Relaxed structures from a DFT study of the reaction O-GaMe2* + N2O → O-GaMe(OMe)* + N2 (oxidant's insertion; following O-H* + GaMe3 → O-GaMe2* + CH4; the grafted Ga is bonded to one O and one OH of the surface) on hydroxylated β-Ga2O3(010), with 5.8 terminal OH and 5.8 bridging OH per nm²

They can include metastable forms and reference structures, such as a clean host or a free molecule. Learned potentials proposed many of the starting structures, and made any amorphous part.

A slab (C2Ga49H37O89), relaxed in r2SCAN+rVV10 with the first 64 atoms held:
177
Lattice="11.595 0 0 -2.9132 11.8541 0 0 0 27.5" pbc="T T F"
H 0.086 2.013 6
H 5.876 2.017 6.003
H 3.481 5.823 6.08
H 9.279 5.826 6.08
H 0.776 6.104 6.14
H 6.575 6.106 6.142
H 3.143 9.469 6.338
H 8.938 9.467 6.337
O 2.661 6.245 6.366
O 8.458 6.245 6.366
O -0.102 5.953 6.536
O 5.697 5.956 6.538
O 2.764 10.25 6.752
O 8.56 10.249 6.75
O -0.211 1.915 6.909
O 5.583 1.913 6.912
H -0.789 7.461 7.334
H 5.008 7.463 7.335
H 4.661 0.448 7.402
H 10.461 0.448 7.402
H -1.98 11.414 7.382
H 3.818 11.414 7.382
H 4.384 3.201 7.571
H 10.173 3.206 7.567
Ga 0.117 4.928 8.009
Ga 5.914 4.929 8.009
Ga 2.827 6.977 7.999
Ga 8.624 6.977 8
O 1.466 0.061 8.066
O 7.262 0.062 8.067
O -1.32 7.886 8.054
O 4.476 7.888 8.054
O 1.3 11.826 8.138
O 7.098 11.827 8.137
O 1.547 3.789 8.156
O 7.344 3.789 8.156
O 4.306 3.982 8.152
O 10.102 3.982 8.155
O 1.374 8.075 8.206
O 7.172 8.075 8.206
Ga 1.709 9.922 8.244
Ga 7.506 9.922 8.244
Ga 1.116 1.959 8.26
Ga 6.912 1.959 8.261
Ga 2.921 4.041 9.534
Ga 8.717 4.042 9.535
Ga 4.236 1.048 9.644
Ga 10.034 1.049 9.644
O 2.686 2.036 9.598
O 8.483 2.036 9.598
O 0.06 5.902 9.586
O 5.857 5.903 9.587
O 2.857 5.961 9.554
O 8.654 5.961 9.554
Ga -0.03 7.827 9.558
Ga 5.768 7.827 9.558
O 0.17 9.834 9.603
O 5.967 9.835 9.604
Ga -1.381 10.825 9.586
Ga 4.416 10.825 9.586
O 2.834 9.941 9.747
O 8.632 9.941 9.747
O 0.026 1.931 9.768
O 5.823 1.93 9.769
O 4.149 3.982 11.049
O 9.953 3.973 11.043
O -1.292 7.884 11.038
O 7.339 3.847 11.123
O 1.542 3.853 11.136
Ga -0.036 4.841 11.072
Ga 5.763 4.841 11.071
Ga 2.905 7 11.079
Ga 8.69 7.012 11.065
O 4.512 7.875 11.058
O 1.334 8.015 11.14
O 7.124 8.013 11.14
O 4.274 0.045 11.189
O 10.07 0.044 11.182
Ga 1.329 1.872 11.217
Ga 7.125 1.868 11.217
Ga 1.555 9.991 11.214
Ga 7.341 9.984 11.209
O -1.397 11.815 11.156
O 4.39 11.812 11.158
Ga 8.777 4.04 12.546
O 8.571 2.06 12.65
Ga 2.982 4.053 12.563
O 0.053 5.911 12.574
O 5.853 5.891 12.577
O 2.82 5.97 12.606
O 8.625 5.954 12.571
Ga -0.119 7.822 12.552
Ga 5.663 7.81 12.615
O 5.885 9.8 12.642
Ga 4.345 1.067 12.729
Ga 10.146 1.064 12.721
O 0.167 1.921 12.733
O 5.959 1.927 12.734
O 2.769 2.067 12.66
O 0.092 9.797 12.659
O 8.502 9.945 12.739
Ga -1.483 10.811 12.707
Ga 4.321 10.812 12.714
O 2.711 9.929 12.754
O 4.275 3.995 14.01
O 10.092 4.021 13.99
O -1.416 7.837 14.013
O 7.421 3.894 14.141
Ga 0.075 4.923 14.105
Ga 5.863 4.888 14.098
Ga 8.592 6.938 14.118
O 4.452 7.811 14.106
O 10.048 0.036 14.239
Ga 1.395 1.906 14.247
Ga 7.196 1.9 14.247
O 1.611 3.918 14.18
Ga 2.852 6.966 14.163
O 1.264 7.939 14.181
O 7.056 7.936 14.157
Ga 1.449 9.956 14.236
Ga 7.213 9.953 14.213
O 4.26 0.03 14.251
O -1.426 11.836 14.257
O 4.337 11.84 14.255
Ga 3.182 4 15.519
Ga 8.986 3.997 15.479
Ga -0.295 7.855 15.489
O 5.815 9.727 15.548
O 0.015 1.957 15.636
O 5.811 1.969 15.648
O 2.757 2.162 15.634
O 8.571 2.169 15.629
O 8.66 5.876 15.647
O 0.031 9.686 15.597
O 2.822 5.873 15.687
O 5.879 5.868 15.661
O 0.048 5.983 15.658
Ga 5.636 7.829 15.703
O 8.537 9.913 15.68
Ga 4.196 1.039 15.806
Ga 9.996 1.017 15.804
O 2.715 9.916 15.776
Ga -1.417 10.809 15.788
Ga 4.381 10.808 15.797
H 5.756 2.739 16.241
H -0.071 2.763 16.179
H 3.384 6.425 16.348
H 5.376 5.369 16.352
H -0.425 5.469 16.359
H 8.001 10.237 16.433
H 2.179 10.381 16.468
O 10.319 4.056 16.848
O 4.48 4.006 16.905
O 4.243 7.559 16.961
H 3.648 8.316 17.011
O -1.416 7.769 17.095
O 7.101 7.843 17.127
O 10.217 0.05 17.312
Ga 8.563 6.688 17.303
O 1.471 11.852 17.273
O 4.554 11.551 17.432
O -1.296 11.388 17.493
H -1.425 8.615 17.561
H 6.648 0.116 17.723
H 10.045 3.797 17.732
H 0.593 11.687 17.659
H 6.417 11.759 17.69
H 4.147 4.015 17.806
H -2.11 11.837 17.76
H 6.14 9.438 18.022
C 6.8 8.615 18.295
H 7.717 9.041 18.719
H 8.029 4.736 18.842
C 8.559 5.683 18.966
H 6.3 8.001 19.048
H 9.576 5.481 19.3
H 8.047 6.246 19.747

A slab (C2Ga49H37O89), relaxed in r2SCAN+rVV10 with the first 64 atoms held:
177
Lattice="11.595 0 0 -2.9132 11.8541 0 0 0 27.5" pbc="T T F"
H 0.086 2.013 6
H 5.876 2.017 6.003
H 3.481 5.823 6.08
H 9.279 5.826 6.08
H 0.776 6.104 6.14
H 6.575 6.106 6.142
H 3.143 9.469 6.338
H 8.938 9.467 6.337
O 2.661 6.245 6.366
O 8.458 6.245 6.366
O -0.102 5.953 6.536
O 5.697 5.956 6.538
O 2.764 10.25 6.752
O 8.56 10.249 6.75
O -0.211 1.915 6.909
O 5.583 1.913 6.912
H -0.789 7.461 7.334
H 5.008 7.463 7.335
H 4.661 0.448 7.402
H 10.461 0.448 7.402
H -1.98 11.414 7.382
H 3.818 11.414 7.382
H 4.384 3.201 7.571
H 10.173 3.206 7.567
Ga 0.117 4.928 8.009
Ga 5.914 4.929 8.009
Ga 2.827 6.977 7.999
Ga 8.624 6.977 8
O 1.466 0.061 8.066
O 7.262 0.062 8.067
O -1.32 7.886 8.054
O 4.476 7.888 8.054
O 1.3 11.826 8.138
O 7.098 11.827 8.137
O 1.547 3.789 8.156
O 7.344 3.789 8.156
O 4.306 3.982 8.152
O 10.102 3.982 8.155
O 1.374 8.075 8.206
O 7.172 8.075 8.206
Ga 1.709 9.922 8.244
Ga 7.506 9.922 8.244
Ga 1.116 1.959 8.26
Ga 6.912 1.959 8.261
Ga 2.921 4.041 9.534
Ga 8.717 4.042 9.535
Ga 4.236 1.048 9.644
Ga 10.034 1.049 9.644
O 2.686 2.036 9.598
O 8.483 2.036 9.598
O 0.06 5.902 9.586
O 5.857 5.903 9.587
O 2.857 5.961 9.554
O 8.654 5.961 9.554
Ga -0.03 7.827 9.558
Ga 5.768 7.827 9.558
O 0.17 9.834 9.603
O 5.967 9.835 9.604
Ga -1.381 10.825 9.586
Ga 4.416 10.825 9.586
O 2.834 9.941 9.747
O 8.632 9.941 9.747
O 0.026 1.931 9.768
O 5.823 1.93 9.769
O 4.149 3.983 11.049
O 9.953 3.973 11.042
O -1.292 7.884 11.038
O 7.339 3.846 11.123
O 1.542 3.853 11.136
Ga -0.036 4.841 11.072
Ga 5.763 4.841 11.071
Ga 2.905 7 11.079
Ga 8.69 7.012 11.065
O 4.512 7.875 11.059
O 1.334 8.015 11.14
O 7.124 8.013 11.141
O 4.274 0.045 11.189
O 10.07 0.044 11.182
Ga 1.329 1.871 11.217
Ga 7.125 1.868 11.217
Ga 1.555 9.991 11.214
Ga 7.341 9.984 11.21
O -1.396 11.815 11.156
O 4.39 11.812 11.157
Ga 8.777 4.04 12.546
O 8.571 2.06 12.649
Ga 2.983 4.053 12.563
O 0.053 5.911 12.574
O 5.853 5.891 12.578
O 2.82 5.97 12.606
O 8.625 5.954 12.571
Ga -0.119 7.822 12.552
Ga 5.663 7.81 12.616
O 5.885 9.799 12.642
Ga 4.345 1.067 12.729
Ga 10.146 1.064 12.72
O 0.167 1.921 12.734
O 5.959 1.927 12.734
O 2.769 2.067 12.66
O 0.092 9.797 12.659
O 8.502 9.945 12.739
Ga -1.482 10.811 12.707
Ga 4.321 10.812 12.713
O 2.712 9.929 12.754
O 4.275 3.996 14.01
O 10.092 4.02 13.989
O -1.416 7.838 14.014
O 7.421 3.895 14.14
Ga 0.075 4.922 14.104
Ga 5.863 4.888 14.099
Ga 8.592 6.937 14.118
O 4.452 7.81 14.106
O 10.048 0.036 14.238
Ga 1.395 1.906 14.247
Ga 7.196 1.901 14.247
O 1.611 3.917 14.18
Ga 2.852 6.966 14.163
O 1.264 7.939 14.18
O 7.056 7.936 14.158
Ga 1.449 9.955 14.236
Ga 7.214 9.953 14.214
O 4.261 0.03 14.251
O -1.426 11.835 14.257
O 4.336 11.84 14.255
Ga 3.182 3.999 15.52
Ga 8.987 3.997 15.479
Ga -0.296 7.854 15.49
O 5.815 9.727 15.547
O 0.015 1.957 15.637
O 5.811 1.969 15.647
O 2.758 2.162 15.633
O 8.571 2.17 15.629
O 8.661 5.876 15.646
O 0.031 9.686 15.598
O 2.821 5.873 15.687
O 5.88 5.868 15.663
O 0.048 5.983 15.657
Ga 5.635 7.829 15.704
O 8.535 9.918 15.684
Ga 4.197 1.039 15.806
Ga 9.996 1.018 15.802
O 2.714 9.916 15.776
Ga -1.417 10.809 15.788
Ga 4.381 10.808 15.796
H 5.756 2.739 16.24
H -0.074 2.764 16.179
H 3.383 6.423 16.349
H 5.378 5.371 16.354
H -0.424 5.468 16.358
H 7.999 10.258 16.432
H 2.18 10.381 16.468
O 10.322 4.053 16.846
O 4.479 4.006 16.905
O 4.243 7.561 16.962
H 3.647 8.318 17.009
O -1.416 7.768 17.095
O 7.101 7.841 17.128
O 10.218 0.044 17.307
Ga 8.563 6.688 17.303
O 1.474 11.853 17.273
O 4.555 11.55 17.431
O -1.291 11.391 17.492
H -1.423 8.613 17.563
H 6.649 0.114 17.724
H 10.047 3.802 17.731
H 0.595 11.686 17.659
H 6.419 11.75 17.685
H 4.146 4.008 17.806
H -2.103 11.843 17.76
H 6.1 9.41 18.026
C 6.823 8.638 18.284
H 7.736 9.135 18.635
H 8.019 4.731 18.83
C 8.557 5.673 18.961
H 6.409 8.025 19.088
H 9.574 5.46 19.288
H 8.054 6.231 19.751

A slab (C2Ga49H37O89), relaxed in r2SCAN+rVV10 with the first 64 atoms held:
177
Lattice="11.595 0 0 -2.9132 11.8541 0 0 0 27.5" pbc="T T F"
H 0.086 2.013 6
H 5.876 2.017 6.003
H 3.481 5.823 6.08
H 9.279 5.826 6.08
H 0.776 6.104 6.14
H 6.575 6.106 6.142
H 3.143 9.469 6.338
H 8.938 9.467 6.337
O 2.661 6.245 6.366
O 8.458 6.245 6.366
O -0.102 5.953 6.536
O 5.697 5.956 6.538
O 2.764 10.25 6.752
O 8.56 10.249 6.75
O -0.211 1.915 6.909
O 5.583 1.913 6.912
H -0.789 7.461 7.334
H 5.008 7.463 7.335
H 4.661 0.448 7.402
H 10.461 0.448 7.402
H -1.98 11.414 7.382
H 3.818 11.414 7.382
H 4.384 3.201 7.571
H 10.173 3.206 7.567
Ga 0.117 4.928 8.009
Ga 5.914 4.929 8.009
Ga 2.827 6.977 7.999
Ga 8.624 6.977 8
O 1.466 0.061 8.066
O 7.262 0.062 8.067
O -1.32 7.886 8.054
O 4.476 7.888 8.054
O 1.3 11.826 8.138
O 7.098 11.827 8.137
O 1.547 3.789 8.156
O 7.344 3.789 8.156
O 4.306 3.982 8.152
O 10.102 3.982 8.155
O 1.374 8.075 8.206
O 7.172 8.075 8.206
Ga 1.709 9.922 8.244
Ga 7.506 9.922 8.244
Ga 1.116 1.959 8.26
Ga 6.912 1.959 8.261
Ga 2.921 4.041 9.534
Ga 8.717 4.042 9.535
Ga 4.236 1.048 9.644
Ga 10.034 1.049 9.644
O 2.686 2.036 9.598
O 8.483 2.036 9.598
O 0.06 5.902 9.586
O 5.857 5.903 9.587
O 2.857 5.961 9.554
O 8.654 5.961 9.554
Ga -0.03 7.827 9.558
Ga 5.768 7.827 9.558
O 0.17 9.834 9.603
O 5.967 9.835 9.604
Ga -1.381 10.825 9.586
Ga 4.416 10.825 9.586
O 2.834 9.941 9.747
O 8.632 9.941 9.747
O 0.026 1.931 9.768
O 5.823 1.93 9.769
O 9.953 3.97 11.042
O -1.292 7.883 11.038
O 7.339 3.845 11.123
O 1.542 3.856 11.136
O 4.149 3.986 11.051
Ga -0.038 4.84 11.071
Ga 5.765 4.842 11.071
Ga 2.904 6.999 11.082
Ga 8.69 7.011 11.066
O 4.513 7.871 11.063
O 1.332 8.014 11.138
O 7.124 8.011 11.141
O 4.273 0.047 11.188
O 10.071 0.042 11.18
Ga 1.331 1.874 11.216
Ga 7.126 1.866 11.217
Ga 1.555 9.992 11.21
Ga 7.34 9.982 11.209
O -1.397 11.817 11.155
O 4.392 11.811 11.159
Ga 8.777 4.035 12.546
O 8.573 2.055 12.65
Ga 2.981 4.06 12.564
O 0.051 5.908 12.572
O 5.854 5.889 12.58
O 8.627 5.95 12.572
O 2.822 5.978 12.616
Ga -0.117 7.819 12.551
Ga 5.663 7.807 12.62
O 5.884 9.794 12.644
Ga 4.343 1.076 12.725
Ga 10.149 1.064 12.717
O 0.169 1.924 12.733
O 5.963 1.922 12.736
O 2.768 2.074 12.658
O 0.089 9.799 12.655
O 2.712 9.927 12.745
O 8.502 9.942 12.737
Ga -1.485 10.814 12.706
Ga 4.32 10.813 12.718
O 4.275 3.998 14.011
O 10.095 4.016 13.989
O -1.415 7.838 14.015
O 7.426 3.887 14.139
Ga 0.075 4.922 14.103
Ga 5.868 4.878 14.096
Ga 8.598 6.932 14.119
O 4.461 7.801 14.128
O 4.247 0.038 14.241
O 10.054 0.034 14.233
Ga 1.397 1.906 14.248
O 1.613 3.919 14.184
Ga 2.849 6.98 14.173
O 1.254 7.938 14.169
O 7.063 7.931 14.159
Ga 1.438 9.967 14.219
Ga 7.218 9.953 14.211
Ga 7.197 1.884 14.253
O -1.432 11.835 14.257
O 4.344 11.824 14.27
Ga 3.182 3.995 15.518
Ga 8.987 3.99 15.476
Ga -0.287 7.857 15.486
O 0.014 1.953 15.639
O 5.808 1.97 15.642
O 2.759 2.159 15.634
O 8.57 2.165 15.632
O 8.673 5.872 15.649
O 0.028 9.689 15.596
O 5.836 9.72 15.553
O 2.823 5.874 15.69
O 5.909 5.858 15.659
O 0.052 5.983 15.656
Ga 5.656 7.827 15.7
O 2.699 9.914 15.708
O 8.534 9.919 15.688
Ga 4.2 1.028 15.806
Ga 9.994 1.013 15.796
Ga -1.417 10.811 15.79
Ga 4.367 10.756 15.806
H -0.08 2.763 16.174
H 5.736 2.755 16.215
H 5.393 5.392 16.357
H -0.415 5.471 16.359
H 3.357 6.404 16.371
H 7.994 10.281 16.423
H 2.177 10.261 16.463
O 10.32 4.052 16.848
O 4.469 4.016 16.912
O 4.235 7.612 16.929
O -1.4 7.766 17.1
O 7.119 7.823 17.156
O 4.375 0.033 17.302
O 10.201 0.045 17.307
Ga 8.594 6.674 17.308
O 4.541 11.515 17.435
O -1.309 11.391 17.497
H -1.408 8.612 17.565
H 6.627 0.063 17.727
H 10.053 3.762 17.724
H 0.579 11.723 17.677
H 6.395 11.75 17.67
H 4.145 3.809 17.792
H -2.123 11.847 17.753
H 4.484 7.65 17.854
H 6.146 9.427 18.022
C 6.923 8.701 18.264
H 7.838 9.263 18.491
H 8.06 4.716 18.84
C 8.586 5.665 18.97
H 6.629 8.141 19.159
H 9.604 5.462 19.303
H 8.074 6.221 19.756

A slab (C2Ga49H37O89), relaxed in r2SCAN+rVV10 with the first 64 atoms held:
177
Lattice="11.595 0 0 -2.9132 11.8541 0 0 0 27.5" pbc="T T F"
H 0.086 2.013 6
H 5.876 2.017 6.003
H 3.481 5.823 6.08
H 9.279 5.826 6.08
H 0.776 6.104 6.14
H 6.575 6.106 6.142
H 3.143 9.469 6.338
H 8.938 9.467 6.337
O 2.661 6.245 6.366
O 8.458 6.245 6.366
O -0.102 5.953 6.536
O 5.697 5.956 6.538
O 2.764 10.25 6.752
O 8.56 10.249 6.75
O -0.211 1.915 6.909
O 5.583 1.913 6.912
H -0.789 7.461 7.334
H 5.008 7.463 7.335
H 4.661 0.448 7.402
H 10.461 0.448 7.402
H -1.98 11.414 7.382
H 3.818 11.414 7.382
H 4.384 3.201 7.571
H 10.173 3.206 7.567
Ga 0.117 4.928 8.009
Ga 5.914 4.929 8.009
Ga 2.827 6.977 7.999
Ga 8.624 6.977 8
O 1.466 0.061 8.066
O 7.262 0.062 8.067
O -1.32 7.886 8.054
O 4.476 7.888 8.054
O 1.3 11.826 8.138
O 7.098 11.827 8.137
O 1.547 3.789 8.156
O 7.344 3.789 8.156
O 4.306 3.982 8.152
O 10.102 3.982 8.155
O 1.374 8.075 8.206
O 7.172 8.075 8.206
Ga 1.709 9.922 8.244
Ga 7.506 9.922 8.244
Ga 1.116 1.959 8.26
Ga 6.912 1.959 8.261
Ga 2.921 4.041 9.534
Ga 8.717 4.042 9.535
Ga 4.236 1.048 9.644
Ga 10.034 1.049 9.644
O 2.686 2.036 9.598
O 8.483 2.036 9.598
O 0.06 5.902 9.586
O 5.857 5.903 9.587
O 2.857 5.961 9.554
O 8.654 5.961 9.554
Ga -0.03 7.827 9.558
Ga 5.768 7.827 9.558
O 0.17 9.834 9.603
O 5.967 9.835 9.604
Ga -1.381 10.825 9.586
Ga 4.416 10.825 9.586
O 2.834 9.941 9.747
O 8.632 9.941 9.747
O 0.026 1.931 9.768
O 5.823 1.93 9.769
O 9.952 3.973 11.042
O -1.291 7.883 11.036
O 1.543 3.849 11.137
O 7.339 3.847 11.123
O 4.148 3.981 11.051
Ga -0.035 4.837 11.07
Ga 5.762 4.84 11.072
Ga 2.906 6.999 11.079
Ga 8.689 7.015 11.062
O 4.51 7.877 11.057
O 1.335 8.015 11.139
O 7.122 8.015 11.137
O 4.275 0.045 11.189
O 10.065 0.051 11.188
Ga 1.33 1.868 11.218
Ga 7.126 1.868 11.218
Ga 1.553 9.992 11.214
Ga 7.338 9.991 11.201
O -1.393 11.813 11.16
O 4.388 11.813 11.156
Ga 8.775 4.044 12.546
Ga -0.113 7.815 12.546
Ga 2.983 4.052 12.566
O 0.064 5.904 12.57
O 5.847 5.891 12.577
O 2.826 5.97 12.607
O 8.62 5.957 12.567
Ga 5.665 7.81 12.608
O 5.88 9.805 12.639
Ga 4.348 1.066 12.73
Ga 10.145 1.066 12.734
O 0.172 1.914 12.737
O 5.96 1.928 12.737
O 2.77 2.063 12.667
O 8.571 2.062 12.651
O 0.09 9.794 12.661
O 8.494 9.952 12.721
Ga -1.485 10.809 12.715
Ga 4.314 10.815 12.712
O 2.708 9.929 12.754
O 4.281 4.004 14.015
O 10.087 4.029 13.988
O -1.394 7.81 14.005
O 7.418 3.902 14.144
Ga 0.076 4.916 14.103
Ga 5.867 4.902 14.106
Ga 8.596 6.948 14.11
O 4.452 7.812 14.104
O 7.045 7.928 14.145
O 4.254 0.028 14.25
O 1.62 3.921 14.179
Ga 2.854 6.966 14.163
O 1.27 7.937 14.179
Ga 1.446 9.955 14.239
Ga 7.202 9.973 14.195
O 10.059 0.045 14.265
Ga 1.399 1.894 14.251
Ga 7.197 1.903 14.251
O -1.445 11.815 14.282
O 4.339 11.841 14.253
Ga 3.184 3.998 15.519
Ga 8.983 4.001 15.48
Ga -0.279 7.848 15.484
O 5.82 9.736 15.541
O 8.593 9.788 15.539
O 0.009 1.984 15.613
O 2.756 2.162 15.637
O 8.568 2.173 15.618
O 8.672 5.893 15.643
O 0.041 9.679 15.608
O 5.806 1.954 15.656
O 2.835 5.879 15.694
O 5.906 5.883 15.677
O 0.063 5.973 15.66
Ga 5.644 7.843 15.677
Ga 4.188 1.029 15.808
Ga 10.003 1.026 15.835
O 2.721 9.917 15.772
Ga -1.442 10.769 15.807
Ga 4.384 10.815 15.798
H 5.744 2.732 16.24
H -0.037 2.773 16.179
H 8.179 9.33 16.296
H 5.387 5.39 16.36
H -0.404 5.475 16.371
H 3.401 6.414 16.353
H 2.18 10.36 16.471
O 4.487 4.012 16.901
O 10.272 4.086 16.878
O 4.316 7.543 16.986
O -1.384 7.75 17.107
O 7.239 7.986 17.08
H 3.751 8.311 17.124
Ga 8.589 6.677 17.309
O 1.429 11.844 17.28
O 10.227 0.272 17.446
O 4.555 11.544 17.438
O -1.397 11.314 17.52
H -1.316 8.551 17.643
H 6.659 0.132 17.718
H 10.04 3.654 17.705
H 0.55 11.684 17.666
H 9.345 0.033 17.777
H 4.157 4 17.802
H -2.254 11.704 17.76
H 6.245 9.527 18.034
C 6.839 8.652 18.296
H 7.889 4.774 18.824
H 7.723 8.987 18.848
H 6.241 7.986 18.919
C 8.462 5.691 18.973
H 9.456 5.427 19.333
H 7.959 6.281 19.738

A slab (C2Ga49H37O89), relaxed in r2SCAN+rVV10 with the first 64 atoms held:
177
Lattice="11.595 0 0 -2.9132 11.8541 0 0 0 27.5" pbc="T T F"
H 0.086 2.013 6
H 5.876 2.017 6.003
H 3.481 5.823 6.08
H 9.279 5.826 6.08
H 0.776 6.104 6.14
H 6.575 6.106 6.142
H 3.143 9.469 6.338
H 8.938 9.467 6.337
O 2.661 6.245 6.366
O 8.458 6.245 6.366
O -0.102 5.953 6.536
O 5.697 5.956 6.538
O 2.764 10.25 6.752
O 8.56 10.249 6.75
O -0.211 1.915 6.909
O 5.583 1.913 6.912
H -0.789 7.461 7.334
H 5.008 7.463 7.335
H 4.661 0.448 7.402
H 10.461 0.448 7.402
H -1.98 11.414 7.382
H 3.818 11.414 7.382
H 4.384 3.201 7.571
H 10.173 3.206 7.567
Ga 0.117 4.928 8.009
Ga 5.914 4.929 8.009
Ga 2.827 6.977 7.999
Ga 8.624 6.977 8
O 1.466 0.061 8.066
O 7.262 0.062 8.067
O -1.32 7.886 8.054
O 4.476 7.888 8.054
O 1.3 11.826 8.138
O 7.098 11.827 8.137
O 1.547 3.789 8.156
O 7.344 3.789 8.156
O 4.306 3.982 8.152
O 10.102 3.982 8.155
O 1.374 8.075 8.206
O 7.172 8.075 8.206
Ga 1.709 9.922 8.244
Ga 7.506 9.922 8.244
Ga 1.116 1.959 8.26
Ga 6.912 1.959 8.261
Ga 2.921 4.041 9.534
Ga 8.717 4.042 9.535
Ga 4.236 1.048 9.644
Ga 10.034 1.049 9.644
O 2.686 2.036 9.598
O 8.483 2.036 9.598
O 0.06 5.902 9.586
O 5.857 5.903 9.587
O 2.857 5.961 9.554
O 8.654 5.961 9.554
Ga -0.03 7.827 9.558
Ga 5.768 7.827 9.558
O 0.17 9.834 9.603
O 5.967 9.835 9.604
Ga -1.381 10.825 9.586
Ga 4.416 10.825 9.586
O 2.834 9.941 9.747
O 8.632 9.941 9.747
O 0.026 1.931 9.768
O 5.823 1.93 9.769
O 4.153 3.977 11.049
O 9.947 3.984 11.045
O -1.296 7.884 11.039
O 4.507 7.877 11.04
O 1.542 3.846 11.138
O 7.338 3.852 11.129
Ga -0.033 4.839 11.071
Ga 5.761 4.847 11.083
Ga 2.898 7.003 11.068
Ga 8.693 7.001 11.077
O 1.329 8.015 11.139
O 7.127 8.012 11.141
O 4.276 0.044 11.186
O 10.073 0.047 11.187
Ga 1.327 1.872 11.223
Ga 7.127 1.874 11.216
Ga 1.548 9.988 11.209
Ga 7.349 9.991 11.212
O -1.4 11.816 11.155
O 4.394 11.817 11.152
O 8.575 2.062 12.647
Ga 2.997 4.036 12.573
Ga 8.777 4.054 12.559
O 0.053 5.91 12.57
O 5.845 5.895 12.597
O 2.813 5.951 12.578
O 8.613 5.97 12.599
Ga -0.139 7.821 12.562
Ga 5.677 7.808 12.567
O 5.894 9.794 12.647
Ga 4.354 1.062 12.725
Ga 10.152 1.064 12.731
O 5.964 1.933 12.745
O 2.78 2.058 12.66
O 0.086 9.8 12.651
O 2.708 9.939 12.742
O 8.505 9.941 12.745
Ga -1.482 10.817 12.71
Ga 4.325 10.806 12.697
O 0.179 1.911 12.75
O 4.295 3.998 14.019
O 10.09 4.019 13.978
O -1.431 7.846 14.037
O 4.375 7.858 13.998
Ga 0.086 4.896 14.09
Ga 5.878 4.894 14.139
Ga 2.8 6.954 14.111
O 1.246 7.95 14.147
O 4.285 0.03 14.249
O 10.067 0.029 14.249
Ga 7.228 1.918 14.227
O 1.632 3.899 14.183
O 7.437 3.914 14.154
Ga 8.587 6.926 14.174
O 7.036 7.938 14.19
Ga 1.445 9.956 14.221
Ga 7.233 9.952 14.228
O 4.379 11.836 14.231
Ga 1.425 1.9 14.269
O -1.413 11.827 14.265
Ga 3.207 4.013 15.549
Ga 9.039 4.015 15.522
Ga -0.276 7.832 15.499
Ga 5.453 7.846 15.536
O 2.837 2.161 15.629
O 8.601 2.174 15.613
O 2.809 5.9 15.635
O 0.074 5.969 15.614
O 0.051 9.678 15.588
O 5.815 9.701 15.589
O 0.069 1.929 15.677
O 5.91 1.966 15.743
O 8.669 5.899 15.722
O 5.867 5.953 15.676
O 8.533 9.906 15.723
Ga 4.266 1.037 15.804
Ga 10.029 1.036 15.809
O 2.737 9.904 15.762
Ga -1.4 10.789 15.791
Ga 4.387 10.823 15.775
H -0.051 2.742 16.221
H -0.377 5.385 16.295
H 3.319 6.417 16.334
H 5.332 5.449 16.364
H 8.008 10.333 16.444
H 2.185 10.365 16.445
H 6.481 1.599 16.453
O 10.46 3.997 16.766
O 4.268 7.602 16.949
O 4.311 4.308 17.01
O -1.265 7.729 17.15
H 3.703 8.371 17.08
H 4.775 3.527 17.325
O 1.515 11.836 17.273
O 4.398 11.842 17.281
O 7.283 11.817 17.257
Ga 8.655 6.725 17.412
H 7.029 8.744 17.519
O -1.217 11.402 17.477
H 10.101 4.29 17.638
H -1.276 8.573 17.618
H 0.622 11.682 17.639
H 6.421 11.711 17.687
H 0.929 0.055 17.767
H 3.566 11.73 17.763
C 7.319 7.917 18.164
H 6.422 7.368 18.449
O 9.047 5.283 18.475
H 7.751 8.354 19.069
C 8.693 5.303 19.845
H 7.63 5.528 19.988
H 8.89 4.319 20.277
H 9.277 6.042 20.406
